Relaxed point defects in BaAl2Te4 (Fddd)

Each is one defect in a periodic cell, named by the atoms that it adds and removes. Nearby atoms may have rearranged, and its site needn't be the most stable one. Unless it was free, the lattice is the bulk crystal's, which may come from another functional.

Te in place of one Ba atom (Al16Ba7Te33, charge +2), loosely relaxed in r2SCAN+rVV10:
56
Lattice="0 -11.8192 -6.9558 0 11.8192 -6.9558 12.057 0 -6.9558" pbc="T T T"
Al 12.049 -0.262 -19.182
Te 12.05 1.843 -17.56
Te 12.046 -2.237 -17.47
Te 8.138 -0.033 -17.414
Al 11.925 -7.143 -16.269
Al 6.176 1.308 -16.298
Ba 9.027 -3.061 -15.767
Al 11.97 5.653 -15.691
Al 12.048 1.322 -15.025
Te 1.971 0.072 -13.964
Te 8.1 5.695 -13.963
Te 8.092 -5.902 -13.903
Te 6.117 -2.214 -13.881
Te 11.84 3.694 -13.881
Te 11.986 -3.647 -13.837
Te 10.019 0.086 -13.755
Te 12.033 -7.732 -13.748
Te 6.341 1.898 -13.696
Al 6.058 -4.646 -12.805
Al 6.127 6.117 -12.277
Ba 9.022 -8.867 -12.181
Al 6.072 -0.265 -12.186
Ba 3.083 2.989 -12.171
Al 12.014 -5.634 -12.114
Te 9.216 2.504 -12.081
Al 12.031 7.129 -11.563
Te 6.228 4.025 -10.638
Te 9.945 5.788 -10.621
Te 6.043 8.111 -10.595
Te 4.05 -0.032 -10.527
Te 8.085 0.115 -10.46
Te 6 -8.107 -10.405
Te 1.958 -5.972 -10.385
Te 9.996 -5.92 -10.442
Te 11.816 2.197 -10.403
Te 1.956 5.878 -10.411
Te 6.027 -4.058 -10.266
Al 5.969 0.369 -8.771
Al 6.05 -6.179 -8.659
Ba 2.993 -2.979 -8.708
Ba 3.085 8.866 -8.705
Ba 9.051 -3.052 -8.602
Al 11.945 0.192 -8.626
Al 6.09 4.652 -8.092
Te 6.039 -1.77 -7.198
Te 0.061 7.74 -7.124
Te 2.011 0.03 -6.989
Te 5.988 2.241 -7.01
Te 4.039 5.9 -6.996
Te 4.061 -5.899 -6.94
Te 9.994 -0.044 -6.918
Al 0.069 -1.25 -5.769
Ba 2.98 2.967 -5.218
Al 6.076 -1.245 -4.624
Te 4.096 0.046 -3.418
Te 0.007 -1.885 -3.272

Te in place of one Ba atom (Al16Ba7Te33, charge -2), loosely relaxed in r2SCAN+rVV10:
56
Lattice="0 -11.8192 -6.9558 0 11.8192 -6.9558 12.057 0 -6.9558" pbc="T T T"
Te 8.073 -0.021 -17.485
Te 11.876 1.646 -17.484
Al 6.095 1.272 -16.288
Ba 9.054 -2.961 -15.796
Al 11.888 1.127 -14.963
Te 8.098 -5.917 -13.999
Te 11.945 -3.676 -13.997
Te 2.054 0.148 -13.874
Te 8.084 5.861 -13.95
Te 6.154 -2.193 -13.849
Te 9.912 -0.138 -13.794
Te 5.976 1.856 -13.771
Te 11.795 3.508 -13.839
Al 6.1 -4.648 -12.853
Al 12.022 -1.334 -12.8
Ba 9.082 -8.868 -12.274
Al 0.051 -0.306 -12.277
Al 5.999 6.128 -12.315
Al 6.007 -0.212 -12.136
Ba 8.925 2.89 -12.08
Te 2.287 6.836 -11.044
Te 0.052 -2.339 -10.663
Te 5.949 4.056 -10.685
Te 6.081 8.094 -10.555
Te 6.087 -8.147 -10.457
Te 10.192 -5.96 -10.478
Te 3.981 0.026 -10.492
Te 10.097 5.866 -10.491
Te 2.062 -6.002 -10.444
Te 8.022 -0.058 -10.405
Te 12.046 2.186 -10.355
Te 6.122 -4.089 -10.317
Te 2.069 4.252 -10.074
Al 0.022 -7.22 -9.262
Al 5.96 0.216 -8.799
Al 0.063 5.26 -8.776
Al 6.087 -6.204 -8.71
Ba 3.041 -3.006 -8.747
Ba 9.124 -3.029 -8.707
Ba 3.11 9.02 -8.529
Al 6.063 4.635 -8.176
Te 0.159 7.479 -7.283
Te 6.035 -1.864 -7.157
Te 4.073 -6.012 -7.095
Te 6.027 2.201 -7.096
Te 1.959 -0.06 -7.005
Te 10.082 -0.056 -7
Te 4.072 5.924 -7.009
Te 0.14 -7.776 -6.741
Al 0.064 -5.598 -5.294
Ba 2.984 2.931 -5.337
Al 0.081 7.036 -4.716
Al 6.033 -1.295 -4.62
Te 4.045 0.031 -3.512
Te 0.063 -1.84 -3.296
Al 0.078 0.254 -1.67

Te in place of one Ba atom (Al16Ba7Te33, charge -4), loosely relaxed in r2SCAN+rVV10:
56
Lattice="0 -11.8192 -6.9558 0 11.8192 -6.9558 12.057 0 -6.9558" pbc="T T T"
Al 12.053 -0.272 -19.168
Te 8.139 -0.218 -17.56
Te 12.056 -2.236 -17.45
Al 12.013 -7.235 -16.286
Al 6.737 1.506 -16.072
Ba 9.075 -2.983 -15.593
Te 8.999 2.827 -15.53
Al 11.256 1.544 -15.031
Te 2.023 -0.019 -13.863
Te 8.039 -5.939 -13.837
Te 6.048 -2.217 -13.757
Te 8.016 6.003 -13.815
Te 12.049 -7.78 -13.719
Te 9.925 -0.208 -13.589
Te 5.851 1.791 -13.621
Al 6.021 -4.654 -12.749
Ba 3.029 2.953 -12.077
Al 6.029 6.098 -12.143
Ba 9.079 -8.864 -11.987
Al 6.078 -0.229 -12.023
Al 12.037 7.131 -11.494
Te 0.121 1.754 -10.581
Te 6.119 3.994 -10.555
Te 10.018 5.862 -10.454
Te 2.012 -5.943 -10.374
Te 10.137 -5.795 -10.431
Te 4.026 -0.029 -10.361
Te 12 2.18 -10.392
Te 2.057 5.971 -10.426
Te 6.009 8.038 -10.404
Te 5.843 -8.072 -10.314
Te 8.047 0.053 -10.32
Te 5.979 -4.05 -10.215
Al 6.037 0.215 -8.664
Al 0.052 5.668 -8.694
Ba 3.084 8.921 -8.662
Al 6.061 -6.137 -8.57
Ba 2.962 -2.914 -8.608
Ba 9.027 -2.926 -8.645
Al 6.015 4.608 -8.047
Te 5.963 -1.89 -7.06
Te 1.835 0.045 -7.056
Te 0.058 7.773 -7.076
Te 10.086 0.03 -6.981
Te 0.264 3.736 -7.013
Te 4.011 -5.901 -6.891
Te 0.037 -3.753 -6.893
Te 6.048 2.188 -6.945
Te 4.006 5.88 -6.892
Al 0.045 -1.315 -5.823
Al 0.064 -5.666 -5.169
Ba 3.005 2.768 -5.146
Al 5.97 -1.35 -4.506
Te 0.08 -1.879 -3.258
Te 4.227 0.063 -3.251
Al 0.063 0.269 -1.704

Te in place of one Ba atom (Al16Ba7Te33, charge +1, atomic moments summing to 0.6 μB), loosely relaxed in r2SCAN+rVV10:
56
Lattice="0 -11.8192 -6.9558 0 11.8192 -6.9558 12.057 0 -6.9558" pbc="T T T"
Al 12.034 -0.261 -19.193
Te 12.054 1.839 -17.569
Te 12.014 -2.249 -17.497
Te 8.12 -0.039 -17.413
Al 11.938 -7.168 -16.31
Al 6.188 1.304 -16.239
Ba 9.017 -3.048 -15.746
Te 1.957 0.083 -13.962
Te 8.079 5.766 -13.958
Te 8.073 -5.914 -13.905
Te 11.951 -3.617 -13.851
Te 6.084 -2.213 -13.865
Te 12.04 -7.727 -13.776
Te 10.019 0.182 -13.754
Te 6.357 1.858 -13.628
Al 6.034 -4.655 -12.821
Al 6.103 6.129 -12.266
Ba 9.029 -8.863 -12.18
Al 12.017 -5.619 -12.156
Te 9.172 2.583 -12.158
Ba 3.084 2.976 -12.16
Al 6.095 -0.319 -12.091
Al 12.024 7.116 -11.601
Te 6.201 4.024 -10.646
Te 9.945 5.791 -10.624
Te 4.026 -0.037 -10.492
Te 11.835 2.207 -10.466
Te 2.019 5.962 -10.52
Te 6.027 8.088 -10.531
Te 6.03 -8.122 -10.369
Te 1.962 -5.961 -10.411
Te 10.049 -5.925 -10.435
Te 8.051 -0.072 -10.355
Te 5.987 -4.071 -10.28
Al 0.037 5.677 -8.795
Al 6.044 -6.165 -8.653
Ba 2.954 -2.982 -8.714
Al 5.984 0.24 -8.732
Al 11.948 0.241 -8.659
Ba 3.061 8.884 -8.685
Ba 9.016 -3.043 -8.622
Al 0.033 1.382 -8.059
Al 6.081 4.613 -8.101
Te 0.051 7.761 -7.156
Te 5.962 -1.846 -7.105
Te 2.01 0.014 -6.981
Te 6.01 2.194 -7.023
Te 0.024 3.775 -7.009
Te 4.034 5.879 -7.016
Te 4.044 -5.904 -6.948
Te 9.993 -0.021 -6.942
Al 0.033 -1.216 -5.771
Ba 3.028 2.947 -5.216
Al 6.035 -1.269 -4.56
Te 4.089 0.068 -3.357
Te 0.004 -1.865 -3.277

Te in place of one Ba atom (Al16Ba7Te33, charge -1, atomic moments summing to 0.6 μB), loosely relaxed in r2SCAN+rVV10:
56
Lattice="0 -11.8192 -6.9558 0 11.8192 -6.9558 12.057 0 -6.9558" pbc="T T T"
Te 8.096 -0.023 -17.477
Te 11.943 1.762 -17.52
Al 6.115 1.271 -16.28
Ba 9.046 -2.975 -15.781
Al 11.936 5.354 -15.56
Al 11.942 1.168 -14.978
Te 8.099 -5.916 -14
Te 12.011 -3.686 -13.994
Te 8.109 5.848 -13.971
Te 6.117 -2.178 -13.897
Te 9.954 -0.114 -13.856
Te 2.102 0.084 -13.906
Te 5.968 1.871 -13.774
Te 11.819 3.511 -13.755
Al 6.117 -4.61 -12.878
Al 12.043 -1.318 -12.819
Ba 9.033 -8.888 -12.299
Al 12.008 -5.645 -12.304
Al 0.108 -0.282 -12.289
Al 6.017 6.111 -12.344
Al 5.997 -0.21 -12.161
Ba 8.89 2.884 -12.076
Te 2.29 6.568 -11.168
Te 5.895 4.055 -10.693
Te 0.045 -2.26 -10.599
Te 6.07 8.08 -10.589
Te 6.098 -8.152 -10.466
Te 10.155 -5.982 -10.46
Te 3.985 0.036 -10.504
Te 10.079 5.869 -10.5
Te 2.039 -5.987 -10.439
Te 8.023 -0.068 -10.438
Te 12.048 2.143 -10.363
Te 6.135 -4.071 -10.344
Te 2.036 4.299 -9.685
Al 0.002 -7.247 -9.304
Al 6.129 -6.187 -8.753
Ba 3.082 -2.992 -8.779
Al 5.97 0.22 -8.819
Ba 9.094 -2.991 -8.7
Ba 3.106 8.939 -8.626
Al 6.067 4.634 -8.182
Te 6.044 -1.853 -7.167
Te 0.116 7.58 -7.217
Te 4.109 -6.018 -7.146
Te 6.009 2.201 -7.112
Te 1.987 -0.039 -7.009
Te 10.112 -0.049 -6.979
Te 4.077 5.91 -6.979
Te 0.075 -7.816 -6.778
Ba 3.023 2.914 -5.246
Al 6.055 -1.294 -4.629
Al 0.06 7.105 -4.649
Te 4.07 0.009 -3.494
Te 0.065 -1.874 -3.324
Al 0.098 0.213 -1.672

Te in place of one Ba atom (Al16Ba7Te33, charge -3, atomic moments summing to 0.6 μB), loosely relaxed in r2SCAN+rVV10:
56
Lattice="0 -11.8192 -6.9558 0 11.8192 -6.9558 12.057 0 -6.9558" pbc="T T T"
Al 12.053 -0.253 -19.14
Te 8.146 -0.117 -17.483
Al 12.005 -7.225 -16.29
Al 6.494 1.483 -16.097
Ba 9.098 -2.968 -15.592
Te 8.984 2.717 -15.577
Al 11.514 1.472 -14.92
Te 8.065 5.756 -13.957
Te 8.032 -5.907 -13.86
Te 6.067 -2.201 -13.781
Te 2.028 -0.021 -13.838
Te 12.05 -7.77 -13.719
Te 9.926 -0.15 -13.591
Te 5.874 1.832 -13.589
Al 6.016 -4.632 -12.761
Al 6.11 6.023 -12.186
Ba 9.049 -8.831 -12.081
Ba 3.01 2.947 -12.068
Al 6.063 -0.233 -12.028
Al 12.046 7.156 -11.483
Te 0.056 1.803 -10.554
Te 0.009 -2.214 -10.47
Te 6.133 3.974 -10.545
Te 10.019 5.879 -10.469
Te 6.112 8.021 -10.469
Te 5.811 -8.068 -10.383
Te 2.013 -5.935 -10.365
Te 10.134 -5.816 -10.425
Te 4.012 -0.04 -10.36
Te 11.987 2.18 -10.371
Te 2.063 5.944 -10.401
Te 8.047 0.028 -10.333
Te 5.981 -4.039 -10.221
Al 6.041 0.215 -8.683
Al 0.051 5.677 -8.681
Ba 3.12 8.901 -8.677
Al 6.011 -6.155 -8.635
Ba 9.039 -2.96 -8.625
Ba 2.971 -2.92 -8.603
Al 6.011 4.615 -8.047
Te 1.798 0.083 -7.054
Te 0.078 7.786 -7.069
Te 5.985 -1.88 -7.05
Te 10.081 0.023 -6.954
Te 6.003 2.183 -6.957
Te 4.042 -5.895 -6.884
Te 0.048 -3.742 -6.863
Te 0.13 3.801 -6.917
Te 4.002 5.891 -6.898
Al 0.009 -1.313 -5.791
Al 0.073 -5.674 -5.154
Ba 2.955 2.819 -5.162
Al 6.023 -1.334 -4.502
Te 4.225 0.064 -3.267
Te 0.096 -1.866 -3.237
Al 0.062 0.279 -1.671

Te in place of one Al atom (Al15Ba8Te33, charge +3), relaxed in r2SCAN+rVV10:
56
Lattice="0 -11.8192 -6.9558 0 11.8192 -6.9558 12.057 0 -6.9558" pbc="T T T"
Te 7.969 0.008 -17.397
Te 12.017 1.925 -17.373
Te 11.981 -2.293 -17.209
Al 12.038 -7.213 -16.292
Al 6.096 1.416 -16.182
Al 12.051 5.752 -15.809
Ba 8.878 -2.96 -15.559
Al 12.031 1.126 -14.883
Te 2.447 0.135 -14.591
Te 12.024 3.697 -14.194
Te 12.019 -3.715 -14.037
Te 8.018 -5.898 -13.866
Te 8.042 5.922 -13.907
Te 12.036 -7.858 -13.77
Te 5.962 -2.184 -13.795
Te 9.978 -0.043 -13.816
Te 6.097 1.856 -13.645
Al 12.046 -1.349 -12.856
Al 5.99 -4.629 -12.772
Al 12.028 -5.707 -12.258
Ba 8.963 -8.821 -12.172
Te 0.225 -0.277 -12.219
Ba 3.075 2.96 -12.173
Ba 9.046 3.011 -12.179
Al 6.025 6.111 -12.229
Al 6.068 -0.269 -12.045
Te 6.049 4.05 -10.568
Te 1.985 5.931 -10.568
Te 10.037 -5.852 -10.522
Te 12.027 2.239 -10.542
Te 6 -8.058 -10.36
Te 2.024 -5.925 -10.386
Te 4.002 -0.018 -10.435
Te 10.014 5.925 -10.398
Te 6.001 8.026 -10.439
Te 8.048 0.079 -10.274
Te 6.016 -4.041 -10.241
Ba 3.094 -2.987 -8.653
Ba 9.001 -2.993 -8.705
Al 5.966 0.289 -8.677
Ba 3.039 8.703 -8.746
Al 6.022 -6.13 -8.618
Al 6.011 4.64 -8.036
Te 10.207 0.084 -7.131
Te 0.013 7.786 -7.086
Te 5.965 -1.804 -7.029
Te 5.979 2.216 -6.953
Te 4.005 -5.918 -6.931
Te 2.044 -0.04 -6.895
Te 3.984 5.907 -6.948
Ba 2.963 3.031 -5.281
Al 0 7.083 -4.577
Al 6.029 -1.409 -4.479
Te 0.017 -1.983 -3.39
Te 3.899 0.193 -3.204
Al 0.12 0.221 -2.009

Te in place of one Al atom (Al15Ba8Te33, charge +2, atomic moments summing to 0.6 μB), relaxed in r2SCAN+rVV10:
56
Lattice="0 -11.8192 -6.9558 0 11.8192 -6.9558 12.057 0 -6.9558" pbc="T T T"
Te 8.037 -0.01 -17.422
Te 12.044 1.923 -17.424
Te 12.054 -2.322 -17.163
Al 12.053 -7.201 -16.276
Al 6.081 1.317 -16.239
Ba 8.916 -2.971 -15.591
Al 12.046 1.159 -14.914
Te 2.167 0.133 -14.279
Te 12.036 -3.731 -13.957
Te 8.03 -5.902 -13.877
Te 8.053 5.912 -13.915
Te 5.985 -2.201 -13.806
Te 10.006 -0.041 -13.838
Te 12.04 -7.825 -13.747
Te 6.084 1.837 -13.695
Al 5.995 -4.647 -12.784
Te 0.007 -0.294 -12.291
Ba 8.956 -8.821 -12.172
Al 12.04 -5.696 -12.193
Ba 3.087 2.981 -12.164
Ba 9.058 2.994 -12.192
Al 6.047 6.145 -12.219
Al 6.042 -0.262 -12.084
Te 6.069 4.062 -10.586
Te 10.046 -5.887 -10.472
Te 2.003 5.944 -10.511
Te 6.007 8.083 -10.472
Te 2.041 -5.933 -10.387
Te 4.005 -0.02 -10.439
Te 10.022 5.908 -10.401
Te 6.015 -8.101 -10.349
Te 8.047 0.061 -10.326
Te 6.015 -4.073 -10.25
Al 0.007 5.746 -8.802
Ba 9.003 -2.991 -8.717
Al 5.981 0.268 -8.702
Ba 3.047 8.784 -8.718
Al 6.033 -6.16 -8.621
Ba 3.106 -2.992 -8.626
Al 6.025 4.638 -8.055
Te 9.954 0.197 -7.311
Te 0.02 3.703 -7.18
Te 6.019 -1.817 -7.065
Te 0.009 7.796 -7.06
Te 5.998 2.212 -6.99
Te 3.991 5.897 -6.967
Te 4.027 -5.922 -6.925
Te 2.049 -0.027 -6.919
Al 0.009 -1.336 -5.886
Ba 3.036 2.982 -5.233
Al 5.986 -1.307 -4.513
Al 0.011 7.113 -4.538
Te 0.016 2.253 -3.568
Te 0.024 -1.944 -3.367
Te 3.972 0.074 -3.325
Al 0.022 0.257 -1.961

Ba in place of one Te atom (Al16Ba9Te31, charge +2), loosely relaxed in r2SCAN+rVV10:
56
Lattice="0 -11.8192 -6.9558 0 11.8192 -6.9558 12.057 0 -6.9558" pbc="T T T"
Al 12.017 0.012 -18.843
Te 8.024 0.009 -17.474
Te 12.004 -2.183 -17.424
Al 6.041 1.276 -16.333
Al 11.921 -7.178 -16.199
Al 11.995 0.163 -16.088
Ba 9.034 -2.939 -15.701
Al 12.009 5.911 -15.635
Te 10.061 0.08 -14.165
Te 12.055 7.942 -13.954
Te 8.033 -5.881 -13.947
Te 5.991 -2.197 -13.876
Te 12.051 3.942 -13.861
Te 8.001 5.913 -13.904
Te 12.023 -3.627 -13.805
Te 1.916 -0.03 -13.751
Te 6.121 1.844 -13.805
Te 11.901 -7.704 -13.644
Al 6.02 -4.608 -12.802
Al 11.945 -1.162 -12.824
Ba 3.047 3.034 -12.788
Ba 8.915 -8.819 -12.168
Al 6.033 -0.231 -12.177
Ba 9.05 2.919 -12.22
Al 12.048 6.049 -12.158
Al 5.984 6.216 -12.24
Al 11.921 -5.569 -12.094
Te 5.895 4.077 -10.634
Te 3.964 0.08 -10.535
Te 1.942 5.938 -10.481
Te 9.98 5.87 -10.517
Te 5.994 8.129 -10.492
Te 5.992 -8.077 -10.357
Te 1.917 -5.941 -10.351
Te 7.986 0.035 -10.429
Te 9.978 -5.892 -10.346
Te 5.996 -4.015 -10.283
Te 12.029 -1.762 -10.26
Te 11.942 2.201 -10.253
Ba 2.932 -2.898 -8.791
Al 5.97 0.264 -8.766
Ba 2.797 2.97 -8.847
Al 6.015 -6.093 -8.657
Ba 2.985 8.879 -8.671
Ba 9.011 -2.876 -8.623
Al 11.993 0.259 -8.516
Al 6.024 4.706 -8.09
Te 5.933 -1.821 -7.161
Te 1.894 0.053 -7.152
Te 3.989 -5.727 -6.999
Te 5.835 2.245 -7.036
Te 3.958 5.878 -6.893
Te 10.034 0.086 -6.775
Ba 2.926 2.918 -4.817
Al 5.983 -1.279 -4.619
Te 3.986 -0.032 -3.419

Ba in place of one Te atom (Al16Ba9Te31, charge +4), loosely relaxed in r2SCAN+rVV10:
56
Lattice="0 -11.8192 -6.9558 0 11.8192 -6.9558 12.057 0 -6.9558" pbc="T T T"
Al 10.921 -0.175 -18.508
Te 12.029 1.927 -17.525
Te 8.24 -0.02 -17.446
Al 6.179 1.404 -16.309
Al 11.896 -7.061 -16.229
Ba 9.088 -2.916 -15.57
Al 12.03 1.423 -14.948
Te 8.091 5.909 -14.003
Te 8.134 -5.863 -13.948
Te 5.993 -2.166 -13.921
Te 10.016 0.073 -13.905
Te 12.009 -3.695 -13.805
Te 6.107 1.891 -13.767
Te 12.036 -7.761 -13.747
Al 6.143 -4.648 -12.847
Al 12.022 -1.229 -12.847
Al 6.126 6.131 -12.274
Ba 8.997 -8.721 -12.184
Ba 3.048 -2.983 -12.169
Al 6.181 -0.2 -12.196
Ba 3.044 2.914 -12.176
Ba 9.12 3.052 -12.239
Al 12.009 -5.676 -12.122
Al 11.893 7.17 -11.588
Te 6.09 4.054 -10.638
Te 6.244 8.102 -10.569
Te 0.052 -2.192 -10.469
Te 4.157 -0.029 -10.476
Te 2.014 5.837 -10.509
Te 9.896 5.989 -10.457
Te 6.052 -8.034 -10.421
Te 10.053 -5.886 -10.388
Te 1.914 -5.787 -10.351
Te 8.17 0.104 -10.378
Te 5.944 -4.033 -10.3
Te 12.022 -1.757 -10.286
Al 10.993 0.382 -9.289
Ba 3.135 8.821 -9.317
Al 0.043 5.722 -8.763
Ba 9.04 -3.012 -8.722
Al 6.122 0.313 -8.688
Al 6.033 -6.14 -8.65
Ba 3.007 -2.927 -8.205
Al 6.12 4.672 -8.128
Te 6.108 -1.831 -7.17
Te 0.124 7.885 -7.153
Te 4.064 6.009 -7.093
Te 9.87 0.077 -6.972
Te 6.006 2.276 -7.017
Te 0.072 3.856 -6.976
Te 4.056 -5.952 -6.924
Te 1.99 0.122 -6.918
Ba 3.062 3.074 -5.225
Al 6.202 -1.301 -4.654
Te 4.247 0.074 -3.542
Te 0.087 2.356 -3.423

Ba in place of one Te atom (Al16Ba9Te31, charge -2), loosely relaxed in r2SCAN+rVV10:
56
Lattice="0 -11.8192 -6.9558 0 11.8192 -6.9558 12.057 0 -6.9558" pbc="T T T"
Te 8.045 0.039 -17.386
Te 11.813 2.064 -17.361
Al 6.017 1.294 -16.224
Ba 9.118 -2.967 -15.759
Al 12.039 5.663 -15.682
Al 11.956 1.363 -14.9
Te 6.075 -2.293 -14.267
Te 8.029 5.847 -14.09
Te 8.059 -5.902 -13.942
Te 9.93 0.005 -13.898
Te 11.987 -7.717 -13.769
Te 11.979 -3.686 -13.841
Te 12.011 3.805 -13.838
Te 5.891 1.716 -13.686
Al 6.007 -4.561 -12.998
Al 11.913 -1.269 -12.709
Ba 2.96 -1.716 -12.592
Al 6.05 6.113 -12.385
Ba 9.016 -8.898 -12.243
Al 0.306 0.153 -12.245
Ba 2.859 2.839 -12.209
Al 11.974 -5.641 -12.133
Ba 9.012 2.893 -12.128
Al 5.884 -0.541 -11.989
Te 5.991 4.076 -10.674
Te 6.179 8.077 -10.694
Te 0.067 -2.1 -10.496
Te 1.952 5.799 -10.498
Te 10.099 5.899 -10.515
Te 5.997 -8.113 -10.413
Te 10.006 -5.856 -10.395
Te 2.054 -5.84 -10.396
Te 5.895 -3.936 -10.419
Te 7.993 0.038 -10.381
Te 12.015 -1.865 -10.235
Te 3.68 0.374 -10.003
Al 0.052 -7.27 -9.398
Ba 3.097 8.788 -9.219
Al 5.964 -6.082 -8.791
Al 5.964 0.357 -8.758
Ba 9.091 -2.824 -8.622
Ba 2.922 -2.851 -8.473
Al 6.023 4.675 -8.133
Te 6.022 -1.773 -7.155
Te 3.961 5.939 -7.071
Te 0.153 7.817 -7.126
Te 3.986 -5.944 -7.03
Te 10.297 0.07 -6.964
Te 6.006 2.288 -7.012
Te 1.867 0.037 -6.805
Ba 2.975 3.009 -5.217
Al 6.06 -1.225 -4.62
Al 0.049 7.283 -4.544
Te 4.024 0.044 -3.525
Te 0.139 2.089 -3.273
Al 0.716 0.041 -1.301

Ba in place of one Te atom (Al16Ba9Te31, charge -4), relaxed in r2SCAN+rVV10:
56
Lattice="0 -11.8192 -6.9558 0 11.8192 -6.9558 12.057 0 -6.9558" pbc="T T T"
Te 7.652 -0.004 -17.563
Te 11.841 2.04 -17.365
Al 5.918 1.443 -16.256
Ba 9.065 -2.871 -15.87
Al 12.051 1.32 -14.907
Te 6.119 -2.256 -14.17
Te 8.097 5.93 -14.101
Te 8.065 -5.956 -14.027
Te 11.963 -3.749 -13.876
Te 9.972 0.011 -13.946
Te 6.578 2.195 -13.901
Te 12.035 -7.773 -13.757
Al 6.04 -4.606 -13.029
Ba 2.912 -1.597 -12.838
Al 11.871 -1.337 -12.732
Ba 3.129 2.564 -12.561
Al 5.747 0.035 -12.477
Al 0.215 0.159 -12.313
Al 6.121 6.042 -12.345
Ba 8.953 -8.949 -12.192
Al 12.05 -5.689 -12.136
Ba 9.217 2.949 -12.051
Te 6.319 8.045 -10.791
Te 6.028 3.982 -10.683
Te 0.133 -2.134 -10.573
Te 7.756 0.022 -10.615
Te 2.063 5.791 -10.553
Te 6.017 -7.975 -10.544
Te 5.953 -3.962 -10.466
Te 10.108 5.955 -10.506
Te 2.053 -5.921 -10.395
Te 10.095 -5.892 -10.384
Te 12.002 -1.884 -10.25
Te 11.962 2.075 -10.171
Te 3.489 0.271 -9.978
Ba 3.296 8.995 -9.545
Al 0.006 -7.266 -9.372
Al 5.824 0.24 -8.855
Te 3.436 -11.145 -8.813
Al 6.036 -6.056 -8.799
Ba 9.046 -2.809 -8.76
Al 0.119 5.634 -8.753
Ba 2.966 -2.884 -8.521
Al 5.975 4.611 -8.138
Te 6.082 -1.858 -7.291
Te 0.192 7.798 -7.172
Te 5.925 2.194 -7.062
Te 3.969 5.956 -7.093
Te 4.062 -5.965 -7.031
Te 10.056 -0.005 -6.868
Te 0.161 3.762 -6.897
Te 1.892 -0.058 -6.701
Al 5.4 -1.185 -4.761
Ba 2.988 2.704 -4.849
Al 0.093 7.249 -4.598
Al 0.458 0.051 -1.264

Ba in place of one Te atom (Al16Ba9Te31, charge +3, atomic moments summing to 0.4 μB), loosely relaxed in r2SCAN+rVV10:
56
Lattice="0 -11.8192 -6.9558 0 11.8192 -6.9558 12.057 0 -6.9558" pbc="T T T"
Al 10.881 -0.282 -18.454
Te 12.021 1.872 -17.537
Te 8.187 0.052 -17.349
Al 11.93 -7.076 -16.252
Al 6.071 1.376 -16.269
Ba 9.105 -2.9 -15.612
Al 12.037 1.425 -14.968
Te 5.961 -2.163 -13.965
Te 8.088 5.914 -14.014
Te 8.142 -5.854 -13.936
Te 10.033 0.072 -13.908
Te 12.028 -7.755 -13.758
Te 12.013 -3.695 -13.807
Te 6.007 1.922 -13.743
Al 6.145 -4.625 -12.859
Al 12.039 -1.227 -12.84
Al 6.129 6.148 -12.278
Ba 9.006 -8.773 -12.182
Ba 3.056 -2.981 -12.169
Al 6.118 -0.202 -12.207
Ba 3.006 2.905 -12.153
Ba 9.103 3.049 -12.244
Al 12.002 -5.674 -12.126
Al 11.952 7.18 -11.556
Te 6.08 4.076 -10.635
Te 6.239 8.129 -10.585
Te 8.159 0.057 -10.453
Te 2.004 5.834 -10.507
Te 9.93 5.995 -10.469
Te 6.037 -8.051 -10.412
Te 10.049 -5.884 -10.387
Te 1.969 -5.821 -10.351
Te 0.177 -2.226 -10.414
Te 4.117 -0.032 -10.441
Te 5.963 -4.02 -10.303
Te 12.048 -1.719 -10.285
Al 10.941 0.431 -9.325
Ba 3.116 8.818 -9.316
Al 0.035 5.722 -8.757
Al 6.026 -6.142 -8.665
Ba 9.075 -2.965 -8.706
Al 6.15 0.301 -8.727
Ba 3.035 -2.92 -8.194
Al 6.133 4.679 -8.122
Te 6.132 -1.801 -7.144
Te 4.071 6.002 -7.087
Te 0.13 7.879 -7.139
Te 9.961 0.043 -6.967
Te 6.025 2.269 -7.045
Te 0.063 3.853 -6.978
Te 4.057 -5.961 -6.921
Te 1.995 0.123 -6.938
Ba 3.078 3.053 -5.247
Al 6.194 -1.234 -4.62
Te 4.146 0.065 -3.567
Te 0.151 2.363 -3.45

Ba in place of one Te atom (Al16Ba9Te31, charge +1, atomic moments summing to 0.4 μB), loosely relaxed in r2SCAN+rVV10:
56
Lattice="0 -11.8192 -6.9558 0 11.8192 -6.9558 12.057 0 -6.9558" pbc="T T T"
Te 8.049 0.007 -17.48
Te 12.021 -1.874 -17.389
Al 6.067 1.263 -16.326
Al 11.926 -7.177 -16.226
Ba 9.088 -2.898 -15.698
Al 11.993 5.898 -15.624
Te 8.006 -5.895 -13.982
Te 10.062 0.064 -14.027
Te 6.003 -2.217 -13.891
Te 1.955 -0.046 -13.872
Te 12.013 3.927 -13.852
Te 7.984 5.901 -13.909
Te 12.046 7.942 -13.944
Te 12.015 -3.659 -13.81
Te 6.118 1.84 -13.799
Te 11.907 -7.718 -13.683
Al 6 -4.63 -12.816
Al 11.978 -1.197 -12.8
Ba 3.001 2.98 -12.771
Ba 8.953 -8.858 -12.212
Al 6.049 -0.251 -12.192
Ba 9.032 2.932 -12.184
Al 12.043 6.039 -12.167
Al 5.966 6.204 -12.241
Al 11.928 -5.604 -12.101
Al 0.008 0.329 -11.933
Te 3.971 0.036 -10.558
Te 5.852 4.063 -10.643
Te 1.93 5.897 -10.466
Te 9.982 5.9 -10.518
Te 6.019 8.125 -10.497
Te 6.017 -8.091 -10.364
Te 1.913 -5.915 -10.365
Te 9.976 -5.908 -10.357
Te 7.991 0.022 -10.437
Te 5.959 -4.028 -10.294
Te 11.945 2.205 -10.293
Te 12.021 -1.807 -10.247
Al 0.022 0.417 -8.949
Ba 2.649 2.818 -8.867
Ba 2.881 -2.866 -8.767
Al 5.969 0.24 -8.783
Al 5.998 -6.104 -8.666
Ba 2.986 8.856 -8.69
Ba 9.014 -2.875 -8.629
Al 11.992 0.247 -8.558
Al 5.98 4.677 -8.102
Te 5.942 -1.841 -7.168
Te 5.81 2.221 -7.06
Te 3.972 -5.757 -7.004
Te 2.023 -0.012 -6.89
Te 10.019 0.064 -6.87
Te 3.934 5.862 -6.91
Ba 2.931 2.918 -4.82
Al 5.998 -1.277 -4.627
Te 4.015 -0.037 -3.405
